Relaxed surfaces of DyTi2Ga4 (I4/mmm)

Miller indices refer to the conventional cell with roughly a = 6.7 Å, c = 5.4 Å. A slab's termination, or an adsorbate's site, needn't be the most stable one. Unless it was free, the lattice is the bulk crystal's, which may come from another functional.

A (101) slab (6 Dy, 24 Ga and 12 Ti atoms), relaxed in r2SCAN:
42
Lattice="6.671 0 0 0 8.6715 0 0 0 26.469" pbc="T T F"
Ga 1.269 1.067 7.769
Ga 5.402 1.067 7.769
Ga 2.067 5.402 7.769
Ga 4.604 5.402 7.769
Ti 3.335 2.815 7.913
Ti 0 7.151 7.913
Dy 0 3.619 8.832
Dy 3.335 7.955 8.832
Ti 0 0.092 10.055
Ti 3.335 4.427 10.055
Ga 2.008 2.012 10.255
Ga 4.663 2.012 10.255
Ga 1.327 6.347 10.255
Ga 5.344 6.347 10.255
Ga 1.29 4.296 11.885
Ga 5.381 4.296 11.885
Ga 2.045 8.632 11.885
Ga 4.626 8.632 11.885
Ti 0 1.843 12.208
Ti 3.335 6.179 12.208
Dy 3.335 2.743 13.234
Dy 0 7.079 13.234
Ti 0 3.643 14.261
Ti 3.335 7.979 14.261
Ga 1.29 1.191 14.584
Ga 5.381 1.191 14.584
Ga 2.045 5.526 14.584
Ga 4.626 5.526 14.584
Ga 2.008 3.475 16.214
Ga 4.663 3.475 16.214
Ga 1.327 7.811 16.214
Ga 5.344 7.811 16.214
Ti 3.335 1.059 16.414
Ti 0 5.395 16.414
Dy 0 1.867 17.637
Dy 3.335 6.203 17.637
Ti 3.335 2.671 18.556
Ti 0 7.007 18.556
Ga 2.067 0.084 18.7
Ga 4.604 0.084 18.7
Ga 1.269 4.42 18.7
Ga 5.402 4.42 18.7

A (101) slab (6 Dy, 24 Ga and 12 Ti atoms), relaxed in r2SCAN:
42
Lattice="6.671 0 0 0 8.6715 0 0 0 28.126" pbc="T T F"
Dy 0 0.512 7.986
Ti 3.335 1.062 8.846
Ti 0 5.493 8.848
Ga 1.392 3.016 8.983
Ga 5.279 3.016 8.983
Ga 2.021 7.364 8.98
Ga 4.65 7.364 8.98
Ga 2.036 5.217 10.626
Ga 4.635 5.217 10.626
Ga 1.309 0.878 10.714
Ga 5.362 0.878 10.714
Ti 3.335 2.734 10.921
Ti 0 7.068 10.896
Dy 0 3.557 11.856
Dy 3.335 7.886 11.895
Ti 0 0.096 13.04
Ti 3.335 4.463 12.982
Ga 1.299 6.322 13.224
Ga 5.372 6.322 13.224
Ga 2.023 2.016 13.267
Ga 4.648 2.016 13.267
Ga 1.312 4.267 14.859
Ga 5.358 4.267 14.859
Ga 2.037 8.632 14.901
Ga 4.634 8.632 14.901
Ti 0 1.819 15.144
Ti 3.335 6.186 15.086
Dy 0 7.068 16.231
Dy 3.335 2.725 16.27
Ti 0 3.548 17.204
Ti 3.335 7.886 17.23
Ga 2.027 5.404 17.412
Ga 4.644 5.404 17.412
Ga 1.3 1.065 17.501
Ga 5.371 1.065 17.501
Ga 1.943 3.266 19.142
Ga 4.728 3.266 19.142
Ga 1.314 7.589 19.146
Ga 5.357 7.589 19.146
Ti 3.335 0.789 19.279
Ti 0 5.22 19.28
Dy 3.335 5.768 20.14

A (001) slab (4 Dy, 16 Ga and 8 Ti atoms, net moment 0.7 μB), relaxed in r2SCAN with the first 14 atoms held:
28
Lattice="6.671 0 0 0 6.671 0 0 0 25.0351" pbc="T T F"
Ga 1.297 1.297 10.44
Ga 5.374 1.297 10.44
Dy 3.335 3.335 10.44
Ga 1.297 5.374 10.44
Ga 5.374 5.374 10.44
Ti 3.335 0 11.825
Ti 0 3.335 11.825
Dy 0 0 13.21
Ga 2.039 2.039 13.21
Ga 4.632 2.039 13.21
Ga 2.039 4.632 13.21
Ga 4.632 4.632 13.21
Ti 3.335 0 14.595
Ti 0 3.335 14.595
Dy 0 0 7.726
Ga 2.053 2.056 7.882
Ga 4.618 2.056 7.882
Ga 2.053 4.615 7.882
Ga 4.618 4.615 7.882
Ti 3.335 0 8.975
Ti 0 3.335 8.973
Ga 1.297 1.297 15.962
Ga 5.374 1.297 15.962
Ga 1.297 5.374 15.962
Ga 5.374 5.374 15.962
Dy 3.335 3.335 16.06
Ti 3.335 0 17.166
Ti 0 3.335 17.167

A (112) slab (10 Dy, 40 Ga and 20 Ti atoms), relaxed in r2SCAN:
70
Lattice="9.4342 0 0 0 10.9406 0 0 0 26.7519" pbc="T T F"
Ga 4.717 4.682 7.944
Ga 4.717 10.152 7.944
Ti 2.381 0.215 8.706
Ti 7.054 0.215 8.706
Dy 0 2.942 8.747
Ga 2.866 3.007 8.692
Ga 6.568 3.007 8.692
Ti 2.381 5.685 8.706
Ti 7.054 5.685 8.706
Dy 0 8.412 8.747
Ga 2.866 8.477 8.692
Ga 6.568 8.477 8.692
Ga 4.717 1.361 9.616
Ga 4.717 6.831 9.616
Ga 0 0.351 9.98
Ga 0 5.821 9.98
Ti 2.35 1.502 11.006
Ti 7.084 1.502 11.006
Ga 1.833 4.24 11.001
Dy 4.717 4.245 11.011
Ga 7.601 4.24 11.001
Ti 2.35 6.973 11.006
Ti 7.084 6.973 11.006
Ga 1.833 9.71 11.001
Dy 4.717 9.715 11.011
Ga 7.601 9.71 11.001
Ga 0 2.639 11.946
Ga 0 8.109 11.946
Ga 4.717 1.719 12.432
Ga 4.717 7.19 12.432
Dy 0 0.14 13.376
Ga 2.881 0.14 13.376
Ga 6.553 0.14 13.376
Ti 2.356 2.876 13.376
Ti 7.078 2.876 13.376
Dy 0 5.611 13.376
Ga 2.881 5.611 13.376
Ga 6.553 5.611 13.376
Ti 2.356 8.346 13.376
Ti 7.078 8.346 13.376
Ga 4.717 4.032 14.32
Ga 4.717 9.502 14.32
Ga 0 3.112 14.806
Ga 0 8.582 14.806
Dy 4.717 1.507 15.741
Ti 2.35 4.249 15.746
Ti 7.084 4.249 15.746
Dy 4.717 6.977 15.741
Ti 2.35 9.719 15.746
Ti 7.084 9.719 15.746
Ga 1.833 1.511 15.751
Ga 7.601 1.511 15.751
Ga 1.833 6.982 15.751
Ga 7.601 6.982 15.751
Ga 0 5.4 16.772
Ga 0 10.87 16.772
Ga 4.717 4.391 17.136
Ga 4.717 9.861 17.136
Ti 2.381 0.066 18.046
Ti 7.054 0.066 18.046
Dy 0 2.809 18.005
Ti 2.381 5.536 18.046
Ti 7.054 5.536 18.046
Dy 0 8.279 18.005
Ga 2.866 2.744 18.06
Ga 6.568 2.744 18.06
Ga 2.866 8.215 18.06
Ga 6.568 8.215 18.06
Ga 4.717 1.069 18.808
Ga 4.717 6.54 18.808

A (110) slab (6 Dy, 24 Ga and 12 Ti atoms), relaxed in r2SCAN with the first 14 atoms held:
42
Lattice="5.5401 0 0 0 9.4342 0 0 0 27.6573" pbc="T T F"
Dy 0 0 12.387
Ga 2.77 1.834 12.387
Ga 0 2.883 12.387
Dy 2.77 4.717 12.387
Ga 0 6.551 12.387
Ga 2.77 7.6 12.387
Ga 2.77 0 14.221
Ga 0 4.717 14.221
Ti 1.385 2.359 14.746
Ti 4.155 2.359 14.746
Ti 1.385 7.076 14.746
Ti 4.155 7.076 14.746
Ga 0 0 15.27
Ga 2.77 4.717 15.27
Dy 2.77 0 7.658
Ga 0 1.747 7.65
Ga 2.77 2.97 7.65
Dy 0 4.717 7.658
Ga 2.77 6.464 7.65
Ga 0 7.687 7.65
Ga 0 0 9.506
Ga 2.77 4.717 9.506
Ti 1.385 2.359 10.022
Ti 4.155 2.359 10.022
Ti 1.385 7.076 10.022
Ti 4.155 7.076 10.022
Ga 2.77 0 10.557
Ga 0 4.717 10.557
Dy 2.77 0 17.106
Ga 0 1.801 17.107
Ga 2.77 2.916 17.107
Dy 0 4.717 17.106
Ga 2.77 6.518 17.107
Ga 0 7.633 17.107
Ga 0 0 19.241
Ga 2.77 4.717 19.241
Ti 1.385 2.359 19.402
Ti 4.155 2.359 19.402
Ti 1.385 7.076 19.402
Ti 4.155 7.076 19.402
Ga 2.77 0 20.039
Ga 0 4.717 20.039

A (103) slab (12 Dy, 48 Ga and 24 Ti atoms, net moment 3.7 μB), relaxed in r2SCAN with the first 36 atoms held:
84
Lattice="6.671 0 0 0 20.7656 0 0 0 27.8973" pbc="T T F"
Dy 0 7.907 11.773
Dy 3.335 18.29 11.773
Ti 3.335 1.109 12.218
Ti 0 11.491 12.218
Ga 2.039 5.942 12.317
Ga 4.632 5.942 12.317
Ga 1.297 16.325 12.317
Ga 5.374 16.325 12.317
Ga 2.039 3.443 13.009
Ga 4.632 3.443 13.009
Ga 1.297 13.826 13.009
Ga 5.374 13.826 13.009
Ti 3.335 8.277 13.108
Ti 0 18.66 13.108
Dy 0 1.478 13.553
Dy 3.335 11.861 13.553
Ti 0 5.062 13.998
Ti 3.335 15.445 13.998
Ga 1.297 9.896 14.097
Ga 5.374 9.896 14.097
Ga 2.039 20.279 14.097
Ga 4.632 20.279 14.097
Ga 1.297 7.396 14.789
Ga 5.374 7.396 14.789
Ga 2.039 17.779 14.789
Ga 4.632 17.779 14.789
Ti 3.335 1.848 14.888
Ti 0 12.23 14.888
Dy 3.335 5.432 15.333
Dy 0 15.814 15.333
Ti 3.335 9.016 15.778
Ti 0 19.399 15.778
Ga 1.297 3.467 15.877
Ga 5.374 3.467 15.877
Ga 2.039 13.85 15.877
Ga 4.632 13.85 15.877
Ga 2.084 2.253 7.927
Ga 4.587 2.253 7.927
Dy 0 0.193 8.286
Ti 0 3.692 8.732
Ga 2.038 18.907 8.955
Ga 4.633 18.907 8.955
Ti 3.335 0.389 9.481
Ga 1.266 6.139 9.641
Ga 5.404 6.139 9.641
Ga 2.051 16.415 9.632
Ga 4.62 16.415 9.632
Dy 3.335 4.105 9.985
Dy 0 14.366 10.044
Ti 0 17.923 10.357
Ti 3.335 7.616 10.486
Ga 1.321 2.032 10.554
Ga 5.35 2.032 10.554
Ga 2.05 12.419 10.754
Ga 4.621 12.419 10.754
Ti 3.335 14.698 11.225
Ga 1.303 20.268 11.22
Ga 5.368 20.268 11.22
Ti 0 4.314 11.332
Ga 2.036 9.946 11.36
Ga 4.635 9.946 11.36
Ga 1.298 0.968 16.54
Ga 5.373 0.968 16.54
Ti 0 5.76 16.646
Ga 2.022 11.311 16.568
Ga 4.649 11.311 16.568
Ti 3.335 16.183 16.623
Dy 0 9.292 17.231
Dy 3.335 19.797 17.179
Ti 3.335 2.553 17.412
Ga 2.067 7.231 17.479
Ga 4.604 7.231 17.479
Ti 0 12.96 17.472
Ga 1.302 17.79 17.64
Ga 5.369 17.79 17.64
Ga 1.308 15.254 18.311
Ga 5.363 15.254 18.311
Ti 0 20.075 18.255
Ti 3.335 9.633 18.371
Dy 3.335 13.277 18.874
Ti 3.335 16.824 19.091
Ga 1.309 11.154 19.239
Ga 5.362 11.154 19.239
Ti 0 13.444 19.837
